Relaxed structures: Au4Al with Fe on 3 of 16 Au sites and Sn on 1 of 4 Al sites

The cell and atoms relaxed within their starting symmetry. The learned potential PET-MAD chose the sites of any additives.

The crystal (Al3Au13Fe3Sn), relaxed in r2SCAN:
20
Lattice="7.019 0.0558 -0.0572 0.0557 7.0109 0.0618 -0.058 0.0622 6.8542" pbc="T T T"
Au 0.273 0.488 0.325
Fe 6.417 4.829 0.52
Fe 1.249 3.304 1.175
Al 5.714 2.287 1.278
Au 3.262 1.299 1.416
Au 3.961 4.467 1.983
Al 1.259 5.811 2.266
Au 5.627 6.713 2.419
Fe 6.658 4.022 2.834
Au 0.821 1.441 3.077
Au 4.761 2.149 3.742
Au 3.087 6.659 3.837
Au 2.124 3.883 4.051
Al 4.845 4.877 4.469
Au 0.119 5.943 4.837
Au 6.825 3.025 5.508
Sn 2.222 1.474 5.613
Au 4.727 6.817 6.235
Au 4.079 3.359 6.315
Au 2.194 5.454 6.752
